Relaxed structures from a DFT study of these cases:
- O in place of one Ti atom 0.4 Å below the Si/Ti-terminated TiSi(210) surface; axes b < c < a
- O in place of one Ti atom 0.8 Å below the Si/Ti-terminated TiSi(210) surface; axes b < c < a
- O in place of one Ti atom 3.1 Å below the Si/Ti-terminated TiSi(210) surface; axes b < c < a
- O in place of one Ti atom 5.1 Å below the Si/Ti-terminated TiSi(210) surface; axes b < c < a

They can include metastable forms, forms that only their symmetry keeps from distorting, and reference structures, such as a clean host or a free molecule. Many lattices were held, and may come from another functional. Learned potentials proposed many of the starting structures, and made any amorphous part.

A slab (1 O, 40 Si and 39 Ti atoms), relaxed in rev-vdW-DF2 with the first 24 atoms held:
80
Lattice="10.9641 0 0 -4.5495 8.8918 0 0 0 24" pbc="T T F"
Si 2.249 3.132 5.5
Si 7.063 4.437 5.5
Si -0.026 7.578 5.5
Si 4.788 8.883 5.5
Ti 0.701 1.08 5.642
Ti 4.493 4.382 5.642
Ti -1.574 5.526 5.642
Ti 2.218 8.828 5.642
Ti 3.853 1.25 6.136
Ti 8.75 2.393 6.136
Ti 1.578 5.696 6.136
Ti 6.475 6.839 6.136
Si 6.18 2.338 6.278
Si 0.03 3.644 6.278
Si 3.905 6.785 6.278
Si -2.245 8.089 6.278
Si -0.157 1.901 7.926
Si 4.657 3.206 7.926
Si -2.432 6.347 7.926
Si 2.382 7.652 7.926
Ti 2.087 3.151 8.068
Ti 6.984 4.295 8.068
Ti -0.188 7.597 8.068
Ti 4.709 8.741 8.068
Ti 1.443 0.03 8.578
Ti 6.351 1.152 8.569
Ti -0.83 4.476 8.578
Ti 4.075 5.599 8.569
Si 3.773 1.107 8.713
Si 8.594 2.406 8.694
Si 1.495 5.561 8.697
Si 6.316 6.856 8.695
Si 8.405 0.677 10.364
Si 2.257 1.982 10.366
Si 6.134 5.128 10.357
Si -0.016 6.431 10.365
Ti -0.317 1.917 10.506
Ti 4.58 3.076 10.487
Ti -2.588 6.375 10.49
Ti 2.304 7.517 10.497
Ti 7.754 3.242 10.959
Ti 1.686 4.392 10.971
Ti 5.474 7.692 10.969
Ti -0.608 8.835 11.019
Si 6.19 1.197 11.126
Si -0.871 4.326 11.147
Si 3.924 5.651 11.139
Si -3.165 8.78 11.156
Si 3.746 3.89 12.746
Si -2.413 5.211 12.731
Si -0.129 0.753 12.802
Si 1.41 8.363 12.76
Ti 8.232 0.703 12.949
Ti 2.159 1.879 12.94
Ti 5.972 5.145 12.941
Ti -0.114 6.311 12.96
Ti 5.367 2.036 13.393
Ti 3.041 6.488 13.425
Ti -3.001 7.588 13.443
Si 7.664 3.146 13.519
Ti -0.691 3.151 13.47
Si 1.537 4.399 13.536
Si 5.36 7.574 13.522
Si 3.778 0.038 13.758
Ti 3.647 3.983 15.237
Ti -2.443 5.095 15.217
Ti 1.407 8.373 15.262
Ti -0.114 0.596 15.382
Si 6.227 3.882 15.422
Si -0.919 7.2 15.442
Si 1.476 2.707 15.534
Si 3.954 8.369 15.462
Ti 5.602 6.315 15.648
Ti 7.901 1.914 15.676
Ti 0.673 5.24 15.714
Si 5.134 1.848 15.98
Si -0.927 3.263 16.073
Si 2.97 6.309 16.108
Si -3.188 7.381 16.06
O 1.104 1.362 16.533

A slab (1 O, 40 Si and 39 Ti atoms), relaxed in rev-vdW-DF2 with the first 24 atoms held:
80
Lattice="10.9641 0 0 -4.5495 8.8918 0 0 0 24" pbc="T T F"
Si 2.249 3.132 5.5
Si 7.063 4.437 5.5
Si -0.026 7.578 5.5
Si 4.788 8.883 5.5
Ti 0.701 1.08 5.642
Ti 4.493 4.382 5.642
Ti -1.574 5.526 5.642
Ti 2.218 8.828 5.642
Ti 3.853 1.25 6.136
Ti 8.75 2.393 6.136
Ti 1.578 5.696 6.136
Ti 6.475 6.839 6.136
Si 6.18 2.338 6.278
Si 0.03 3.644 6.278
Si 3.905 6.785 6.278
Si -2.245 8.089 6.278
Si -0.157 1.901 7.926
Si 4.657 3.206 7.926
Si -2.432 6.347 7.926
Si 2.382 7.652 7.926
Ti 2.087 3.151 8.068
Ti 6.984 4.295 8.068
Ti -0.188 7.597 8.068
Ti 4.709 8.741 8.068
Ti 1.445 0.032 8.576
Ti 6.35 1.152 8.575
Ti -0.83 4.483 8.578
Ti 4.071 5.598 8.581
Si 3.781 1.101 8.73
Si 8.59 2.41 8.686
Si 1.493 5.565 8.707
Si 6.315 6.85 8.69
Si 8.402 0.683 10.352
Si 2.257 1.979 10.359
Si 6.132 5.123 10.36
Si -0.013 6.453 10.389
Ti -0.316 1.943 10.462
Ti 4.577 3.073 10.498
Ti -2.593 6.363 10.488
Ti 2.321 7.515 10.5
Ti 5.455 7.678 10.947
Ti 7.762 3.247 10.958
Ti 1.682 4.4 10.99
Si 6.189 1.196 11.137
Si -0.871 4.339 11.137
Si -3.177 8.769 11.139
Ti -0.62 8.85 11.104
Si 3.925 5.636 11.155
Si -0.229 0.781 12.67
Si -2.4 5.199 12.744
Si 3.753 3.868 12.775
Si 1.462 8.342 12.771
Ti 8.228 0.705 12.944
Ti 2.116 1.83 12.955
Ti 5.981 5.136 12.954
Ti -0.114 6.334 13.016
Ti 5.394 2.025 13.411
Ti -0.677 3.167 13.429
Ti -2.99 7.587 13.422
Si 7.686 3.143 13.521
Ti 3.094 6.467 13.459
Si 5.413 7.596 13.522
Si 1.554 4.4 13.566
Si 3.84 0.023 13.858
O 2.143 0.38 14.394
Ti 0.161 0.616 15.168
Ti -2.367 5.081 15.247
Ti 3.705 3.996 15.277
Ti 1.447 8.38 15.283
Si 6.286 3.887 15.433
Si 4.066 8.395 15.421
Si 1.44 2.843 15.522
Ti 5.692 6.326 15.65
Si -0.844 7.173 15.619
Ti 7.95 1.923 15.671
Ti 0.759 5.311 15.745
Si 5.207 1.859 16.005
Si -0.811 3.16 16.098
Si 3.067 6.335 16.13
Si -3.117 7.375 16.26

A slab (1 O, 40 Si and 39 Ti atoms), relaxed in rev-vdW-DF2 with the first 24 atoms held:
80
Lattice="10.9641 0 0 -4.5495 8.8918 0 0 0 24" pbc="T T F"
Si 2.249 3.132 5.5
Si 7.063 4.437 5.5
Si -0.026 7.578 5.5
Si 4.788 8.883 5.5
Ti 0.701 1.08 5.642
Ti 4.493 4.382 5.642
Ti -1.574 5.526 5.642
Ti 2.218 8.828 5.642
Ti 3.853 1.25 6.136
Ti 8.75 2.393 6.136
Ti 1.578 5.696 6.136
Ti 6.475 6.839 6.136
Si 6.18 2.338 6.278
Si 0.03 3.644 6.278
Si 3.905 6.785 6.278
Si -2.245 8.089 6.278
Si -0.157 1.901 7.926
Si 4.657 3.206 7.926
Si -2.432 6.347 7.926
Si 2.382 7.652 7.926
Ti 2.087 3.151 8.068
Ti 6.984 4.295 8.068
Ti -0.188 7.597 8.068
Ti 4.709 8.741 8.068
Ti 1.443 0.03 8.572
Ti 6.352 1.152 8.573
Ti -0.831 4.478 8.576
Ti 4.073 5.598 8.573
Si 3.777 1.104 8.71
Si 8.592 2.409 8.697
Si 1.494 5.561 8.701
Si 6.316 6.853 8.695
Si 8.408 0.676 10.364
Si 2.26 1.98 10.351
Si 6.134 5.123 10.357
Si -0.013 6.436 10.374
Ti -0.314 1.925 10.492
Ti 4.585 3.069 10.498
Ti -2.588 6.373 10.494
Ti 2.307 7.515 10.502
Ti 7.754 3.243 10.97
Ti 1.682 4.385 10.979
Ti 5.473 7.685 10.967
Ti -0.602 8.841 11.019
Si 6.199 1.189 11.134
Si -0.883 4.333 11.14
Si 3.92 5.64 11.141
Si -3.161 8.776 11.14
Si -0.14 0.765 12.749
Si 3.738 3.885 12.762
Si -2.41 5.218 12.752
Si 1.424 8.349 12.782
Ti 2.166 1.851 12.917
Ti 5.972 5.155 12.943
Ti 8.226 0.699 12.959
Ti -0.106 6.302 12.976
Ti 5.377 2.044 13.387
Ti -0.726 3.161 13.425
Ti 3.052 6.46 13.43
Ti -2.986 7.611 13.436
Si 7.674 3.143 13.545
Si 1.52 4.371 13.543
Si 5.378 7.584 13.517
Si 3.805 0.033 13.749
Ti -0.165 0.635 15.242
Si 6.228 3.95 15.343
Ti 3.61 4.023 15.273
Ti -2.422 5.119 15.254
Ti 1.442 8.426 15.331
Si 1.363 2.705 15.404
Si 3.996 8.348 15.355
Si -0.909 7.223 15.461
Ti 7.789 1.85 15.743
Ti 0.687 5.27 15.71
Ti 5.621 6.339 15.685
Si 4.914 1.96 15.948
Si -0.903 3.158 16.085
Si 2.981 6.331 16.117
Si -3.186 7.569 16.067
O 6.169 1.043 16.702

A slab (1 O, 40 Si and 39 Ti atoms), relaxed in rev-vdW-DF2 with the first 24 atoms held:
80
Lattice="10.9641 0 0 -4.5495 8.8918 0 0 0 24" pbc="T T F"
Si 2.249 3.132 5.5
Si 7.063 4.437 5.5
Si -0.026 7.578 5.5
Si 4.788 8.883 5.5
Ti 0.701 1.08 5.642
Ti 4.493 4.382 5.642
Ti -1.574 5.526 5.642
Ti 2.218 8.828 5.642
Ti 3.853 1.25 6.136
Ti 8.75 2.393 6.136
Ti 1.578 5.696 6.136
Ti 6.475 6.839 6.136
Si 6.18 2.338 6.278
Si 0.03 3.644 6.278
Si 3.905 6.785 6.278
Si -2.245 8.089 6.278
Si -0.157 1.901 7.926
Si 4.657 3.206 7.926
Si -2.432 6.347 7.926
Si 2.382 7.652 7.926
Ti 2.087 3.151 8.068
Ti 6.984 4.295 8.068
Ti -0.188 7.597 8.068
Ti 4.709 8.741 8.068
Ti 1.442 0.029 8.577
Ti 6.35 1.151 8.567
Ti -0.833 4.479 8.567
Ti 4.075 5.598 8.576
Si 3.769 1.116 8.7
Si 8.593 2.408 8.696
Si 1.497 5.553 8.701
Si 6.315 6.851 8.697
Si 8.411 0.675 10.356
Si 2.268 1.983 10.383
Si 6.132 5.12 10.359
Si -0.008 6.427 10.364
Ti -0.309 1.925 10.489
Ti 4.572 3.073 10.516
Ti -2.59 6.371 10.488
Ti 2.327 7.496 10.496
Ti 7.752 3.246 10.969
Ti 1.673 4.38 10.987
Ti 5.467 7.677 10.972
Ti -0.594 8.837 10.974
Si 6.2 1.202 11.128
Si -0.889 4.331 11.119
Si -3.163 8.774 11.141
Si 3.927 5.595 11.165
Si -0.145 0.774 12.745
Si 1.462 8.334 12.729
Si -2.403 5.221 12.75
Ti 8.242 0.714 12.939
Si 3.784 3.908 12.929
Ti 5.989 5.172 12.943
Ti 2.183 1.814 12.998
Ti -0.069 6.26 12.954
Ti 5.382 1.974 13.445
Ti -0.751 3.176 13.382
Ti 3.061 6.485 13.416
Ti -3.006 7.605 13.43
Si 7.65 3.159 13.526
Si 5.37 7.595 13.532
Si -0.735 8.81 13.548
Si 1.576 4.367 13.599
Ti -0.191 0.642 15.239
Ti 1.373 8.32 15.232
Si 6.164 3.88 15.334
Ti -2.415 5.051 15.259
Si 1.375 2.814 15.423
Si -0.943 7.181 15.417
Si 3.934 8.383 15.416
Ti 7.964 1.929 15.673
Ti 0.685 5.344 15.711
Ti 5.649 6.392 15.693
Ti 3.011 0.897 15.782
Si 5.471 1.742 16.075
Si -0.836 3.181 16.102
Si 3.056 6.283 16.068
Si -3.166 7.637 16.11
O 2.427 2.37 16.702

A slab (1 O, 40 Si and 39 Ti atoms), relaxed in rev-vdW-DF2 with the first 24 atoms held:
80
Lattice="10.9641 0 0 -4.5495 8.8918 0 0 0 24" pbc="T T F"
Si 2.249 3.132 5.5
Si 7.063 4.437 5.5
Si -0.026 7.578 5.5
Si 4.788 8.883 5.5
Ti 0.701 1.08 5.642
Ti 4.493 4.382 5.642
Ti -1.574 5.526 5.642
Ti 2.218 8.828 5.642
Ti 3.853 1.25 6.136
Ti 8.75 2.393 6.136
Ti 1.578 5.696 6.136
Ti 6.475 6.839 6.136
Si 6.18 2.338 6.278
Si 0.03 3.644 6.278
Si 3.905 6.785 6.278
Si -2.245 8.089 6.278
Si -0.157 1.901 7.926
Si 4.657 3.206 7.926
Si -2.432 6.347 7.926
Si 2.382 7.652 7.926
Ti 2.087 3.151 8.068
Ti 6.984 4.295 8.068
Ti -0.188 7.597 8.068
Ti 4.709 8.741 8.068
Ti 1.443 0.028 8.581
Ti 6.351 1.153 8.57
Ti -0.832 4.476 8.571
Ti 4.074 5.599 8.577
Si 3.77 1.115 8.702
Si 8.592 2.409 8.698
Si 1.495 5.555 8.694
Si 6.317 6.852 8.698
Si 8.41 0.676 10.358
Si 2.265 1.981 10.375
Si 6.129 5.122 10.36
Si -0.012 6.422 10.354
Ti -0.312 1.924 10.495
Ti 4.57 3.077 10.514
Ti -2.591 6.369 10.494
Ti 2.323 7.5 10.495
Ti 7.744 3.242 10.974
Ti 1.674 4.381 10.965
Ti 5.472 7.683 10.975
Ti -0.595 8.831 10.978
Si 6.193 1.198 11.131
Si -0.894 4.326 11.134
Si 3.927 5.607 11.165
Si -3.162 8.774 11.151
Si 1.472 8.325 12.738
Si -0.132 0.79 12.767
Si -2.405 5.217 12.764
Ti 8.233 0.72 12.937
Si 3.779 3.923 12.918
Ti 5.984 5.179 12.944
Ti -0.096 6.283 12.918
Ti 2.218 1.833 12.969
Ti 5.357 1.976 13.437
Ti -0.719 3.182 13.441
Ti 3.07 6.487 13.445
Si 7.641 3.159 13.537
Si 1.55 4.391 13.516
Ti -2.997 7.606 13.453
Si 5.378 7.608 13.529
Si -0.727 8.793 13.544
Ti 1.368 8.336 15.246
Ti -0.19 0.635 15.281
Si 6.113 3.893 15.318
Ti -2.45 5.043 15.277
Si 1.324 2.682 15.373
Si -0.933 7.149 15.433
Si 3.938 8.429 15.387
Ti 2.975 0.768 15.701
Ti 7.804 1.91 15.698
Ti 0.771 5.234 15.715
Ti 5.651 6.412 15.691
Si -1.004 3.08 16.043
Si 5.291 1.786 16.1
Si 3.085 6.378 16.082
Si -3.156 7.635 16.143
O 1.692 3.861 16.572

A slab (1 O, 40 Si and 39 Ti atoms), relaxed in rev-vdW-DF2 with the first 24 atoms held:
80
Lattice="10.9641 0 0 -4.5495 8.8918 0 0 0 24" pbc="T T F"
Si 2.249 3.132 5.5
Si 7.063 4.437 5.5
Si -0.026 7.578 5.5
Si 4.788 8.883 5.5
Ti 0.701 1.08 5.642
Ti 4.493 4.382 5.642
Ti -1.574 5.526 5.642
Ti 2.218 8.828 5.642
Ti 3.853 1.25 6.136
Ti 8.75 2.393 6.136
Ti 1.578 5.696 6.136
Ti 6.475 6.839 6.136
Si 6.18 2.338 6.278
Si 0.03 3.644 6.278
Si 3.905 6.785 6.278
Si -2.245 8.089 6.278
Si -0.157 1.901 7.926
Si 4.657 3.206 7.926
Si -2.432 6.347 7.926
Si 2.382 7.652 7.926
Ti 2.087 3.151 8.068
Ti 6.984 4.295 8.068
Ti -0.188 7.597 8.068
Ti 4.709 8.741 8.068
Ti 1.442 0.029 8.576
Ti 6.352 1.152 8.57
Ti -0.833 4.477 8.571
Ti 4.077 5.6 8.574
Si 3.772 1.115 8.698
Si 8.592 2.408 8.697
Si 1.498 5.554 8.698
Si 6.317 6.852 8.698
Si 8.41 0.674 10.36
Si 2.266 1.982 10.368
Si 6.136 5.118 10.363
Si -0.012 6.424 10.358
Ti -0.31 1.926 10.489
Ti 4.578 3.069 10.516
Ti -2.59 6.368 10.491
Ti 2.321 7.496 10.505
Ti 7.752 3.242 10.977
Ti 1.675 4.386 10.974
Ti 5.47 7.679 10.977
Ti -0.592 8.833 10.973
Si 6.201 1.195 11.137
Si -0.887 4.328 11.135
Si -3.163 8.774 11.136
Si 3.931 5.595 11.154
Si -0.136 0.78 12.747
Si -2.406 5.223 12.76
Si 1.472 8.334 12.77
Ti 8.243 0.723 12.947
Ti 2.197 1.832 12.94
Si 3.772 3.912 12.912
Ti -0.076 6.274 12.934
Ti 5.985 5.166 12.956
Ti 5.371 1.987 13.443
Ti -0.704 3.186 13.435
Ti 3.069 6.487 13.388
Ti -3.007 7.624 13.444
Si 7.658 3.161 13.544
Si 5.371 7.6 13.536
Si -0.728 8.818 13.526
Si 1.564 4.394 13.57
Ti -0.181 0.661 15.246
Si 6.122 3.86 15.332
Ti -2.489 5.064 15.271
Si -1.037 7.189 15.317
Ti 1.378 8.196 15.322
Si 1.336 2.802 15.397
Si 3.972 8.397 15.39
Ti 2.968 0.852 15.674
Ti 7.892 1.912 15.696
Ti 0.609 5.337 15.707
Ti 5.708 6.395 15.704
Si 3.223 6.14 15.975
Si 5.355 1.709 16.1
Si -0.911 3.188 16.099
Si -3.177 7.707 16.149
O 1.723 6.604 16.708

A slab (1 O, 40 Si and 39 Ti atoms), relaxed in rev-vdW-DF2 with the first 24 atoms held:
80
Lattice="10.9641 0 0 -4.5495 8.8918 0 0 0 24" pbc="T T F"
Si 2.249 3.132 5.5
Si 7.063 4.437 5.5
Si -0.026 7.578 5.5
Si 4.788 8.883 5.5
Ti 0.701 1.08 5.642
Ti 4.493 4.382 5.642
Ti -1.574 5.526 5.642
Ti 2.218 8.828 5.642
Ti 3.853 1.25 6.136
Ti 8.75 2.393 6.136
Ti 1.578 5.696 6.136
Ti 6.475 6.839 6.136
Si 6.18 2.338 6.278
Si 0.03 3.644 6.278
Si 3.905 6.785 6.278
Si -2.245 8.089 6.278
Si -0.157 1.901 7.926
Si 4.657 3.206 7.926
Si -2.432 6.347 7.926
Si 2.382 7.652 7.926
Ti 2.087 3.151 8.068
Ti 6.984 4.295 8.068
Ti -0.188 7.597 8.068
Ti 4.709 8.741 8.068
Ti 1.446 0.035 8.573
Ti 6.347 1.146 8.569
Ti -0.834 4.471 8.585
Ti 4.074 5.601 8.579
Si 3.77 1.112 8.695
Si 8.597 2.377 8.692
Si 1.496 5.561 8.703
Si 6.317 6.861 8.695
Si 2.273 1.975 10.38
Si 6.115 5.139 10.357
Si -0.005 6.427 10.377
Si 8.44 0.718 10.47
Ti -0.285 1.928 10.474
Ti 4.586 3.063 10.483
Ti -2.583 6.363 10.48
Ti 2.307 7.524 10.492
Ti 7.746 3.292 10.907
Ti 1.683 4.391 10.99
Ti 5.484 7.689 10.982
Ti -0.561 8.837 10.968
Si 6.229 1.219 11.148
Si -3.141 8.77 11.143
Si -0.882 4.321 11.16
Si 3.907 5.657 11.16
Si -0.309 0.724 12.692
Si 3.738 3.853 12.744
Si -2.414 5.281 12.757
Si 1.641 8.414 12.817
Ti 5.961 5.147 12.943
Ti 2.133 1.763 12.98
Ti -0.047 6.267 12.965
Ti 5.348 2.009 13.428
Si 7.575 3.236 13.424
Ti -0.741 3.182 13.513
Ti 3.065 6.392 13.499
Si 5.349 7.511 13.53
Ti -3.038 7.659 13.47
Si -0.672 8.763 13.538
Si 1.56 4.319 13.573
O 9.46 1.316 13.943
Ti -0.128 0.604 15.318
Ti 8.079 1.805 15.341
Ti 3.666 3.836 15.264
Ti -2.427 5.055 15.256
Ti 1.377 8.282 15.301
Si 6.265 3.865 15.428
Si -0.92 7.149 15.429
Si 1.342 2.704 15.483
Ti 3.006 0.805 15.695
Ti 0.696 5.251 15.729
Ti 5.67 6.322 15.663
Si 3.951 8.198 15.68
Si 5.348 1.773 16.058
Si -3.136 7.587 16.142
Si -0.886 3.224 16.234
Si 3.02 6.152 16.202

A slab (1 O, 40 Si and 39 Ti atoms), relaxed in rev-vdW-DF2 with the first 24 atoms held:
80
Lattice="10.9641 0 0 -4.5495 8.8918 0 0 0 24" pbc="T T F"
Si 2.249 3.132 5.5
Si 7.063 4.437 5.5
Si -0.026 7.578 5.5
Si 4.788 8.883 5.5
Ti 0.701 1.08 5.642
Ti 4.493 4.382 5.642
Ti -1.574 5.526 5.642
Ti 2.218 8.828 5.642
Ti 3.853 1.25 6.136
Ti 8.75 2.393 6.136
Ti 1.578 5.696 6.136
Ti 6.475 6.839 6.136
Si 6.18 2.338 6.278
Si 0.03 3.644 6.278
Si 3.905 6.785 6.278
Si -2.245 8.089 6.278
Si -0.157 1.901 7.926
Si 4.657 3.206 7.926
Si -2.432 6.347 7.926
Si 2.382 7.652 7.926
Ti 2.087 3.151 8.068
Ti 6.984 4.295 8.068
Ti -0.188 7.597 8.068
Ti 4.709 8.741 8.068
Ti 1.466 0.05 8.584
Ti 6.358 1.154 8.573
Ti -0.832 4.475 8.582
Ti 4.077 5.599 8.563
Si 3.781 1.116 8.705
Si 8.592 2.39 8.729
Si 1.497 5.565 8.696
Si 6.335 6.897 8.78
Si 6.114 5.073 10.302
Si 8.505 0.59 10.415
Si 2.279 1.997 10.372
Si -0.016 6.45 10.372
Ti -0.29 1.952 10.494
Ti 4.588 3.065 10.488
Ti -2.593 6.341 10.531
Ti 2.276 7.536 10.478
Ti 7.781 3.282 10.988
Ti 1.751 4.434 10.973
Ti -0.625 8.862 10.995
Si 6.236 1.218 11.124
Si -3.336 8.78 11.105
Si -0.818 4.333 11.152
Si 4.038 5.81 11.16
O 6.964 7.25 11.847
Si 3.804 3.964 12.728
Si -0.164 0.93 12.787
Si -2.284 5.193 12.809
Si 1.516 8.37 12.76
Ti 6.071 5.289 12.895
Ti 8.247 0.794 12.991
Ti 2.223 1.826 12.961
Ti -0.027 6.316 12.969
Ti 5.378 2.058 13.419
Ti -0.681 3.244 13.491
Si 1.606 4.389 13.544
Ti 3.108 6.508 13.46
Ti -2.918 7.625 13.519
Si 7.672 3.207 13.57
Si 5.295 7.759 13.57
Si -0.668 8.832 13.562
Ti 3.675 3.987 15.244
Ti -0.112 0.687 15.288
Ti -2.416 5.155 15.3
Ti 1.395 8.428 15.279
Si 6.246 3.998 15.429
Si 1.395 2.793 15.46
Si -0.872 7.228 15.493
Si 3.979 8.448 15.513
Ti 5.698 6.447 15.637
Ti 3.023 0.884 15.703
Ti 7.942 1.989 15.717
Ti 0.771 5.333 15.705
Si 5.315 1.91 16.103
Si -0.846 3.254 16.141
Si 3.066 6.339 16.126
Si -3.119 7.699 16.18

A slab (1 O, 40 Si and 39 Ti atoms), relaxed in rev-vdW-DF2 with the first 24 atoms held:
80
Lattice="10.9641 0 0 -4.5495 8.8918 0 0 0 24" pbc="T T F"
Si 2.249 3.132 5.5
Si 7.063 4.437 5.5
Si -0.026 7.578 5.5
Si 4.788 8.883 5.5
Ti 0.701 1.08 5.642
Ti 4.493 4.382 5.642
Ti -1.574 5.526 5.642
Ti 2.218 8.828 5.642
Ti 3.853 1.25 6.136
Ti 8.75 2.393 6.136
Ti 1.578 5.696 6.136
Ti 6.475 6.839 6.136
Si 6.18 2.338 6.278
Si 0.03 3.644 6.278
Si 3.905 6.785 6.278
Si -2.245 8.089 6.278
Si -0.157 1.901 7.926
Si 4.657 3.206 7.926
Si -2.432 6.347 7.926
Si 2.382 7.652 7.926
Ti 2.087 3.151 8.068
Ti 6.984 4.295 8.068
Ti -0.188 7.597 8.068
Ti 4.709 8.741 8.068
Ti 1.464 0.053 8.58
Ti 6.367 1.153 8.572
Ti -0.836 4.478 8.578
Ti 4.077 5.598 8.57
Si 3.793 1.117 8.698
Si 8.594 2.392 8.727
Si 1.493 5.564 8.698
Si 6.328 6.906 8.802
Si 6.119 5.065 10.298
Si 8.53 0.58 10.405
Si 2.307 2.02 10.369
Si -0.031 6.45 10.368
Ti -0.277 1.972 10.482
Ti 4.615 3.047 10.492
Ti 2.293 7.516 10.483
Ti -2.638 6.388 10.564
Ti 7.781 3.269 10.986
Ti 1.735 4.426 10.977
Ti -0.566 8.87 10.992
Si 1.367 0.003 11.112
Si 6.271 1.201 11.128
Si -0.834 4.343 11.141
Si 4.017 5.75 11.164
O 6.588 7.069 12.154
Si -0.134 0.916 12.745
Si 3.792 3.925 12.73
Si -2.291 5.173 12.803
Si 1.527 8.349 12.761
Ti 6.061 5.166 12.925
Ti 8.276 0.746 12.969
Ti 2.25 1.833 12.983
Ti -0.022 6.294 12.965
Ti 5.382 2.027 13.418
Si 5.355 7.656 13.355
Ti -0.668 3.225 13.467
Ti 3.106 6.471 13.458
Ti -2.929 7.589 13.491
Si 7.695 3.156 13.566
Si 1.607 4.366 13.551
Si -0.664 8.808 13.556
Ti -0.112 0.606 15.218
Ti 3.672 3.938 15.245
Ti -2.415 5.114 15.291
Ti 1.397 8.39 15.278
Si 6.251 3.955 15.438
Si 1.381 2.746 15.453
Si -0.873 7.188 15.487
Si 3.985 8.395 15.455
Ti 5.679 6.423 15.576
Ti 3.014 0.847 15.697
Ti 7.941 1.928 15.706
Ti 0.764 5.29 15.708
Si 5.312 1.867 16.099
Si -0.854 3.202 16.118
Si 3.07 6.303 16.109
Si -3.119 7.65 16.145
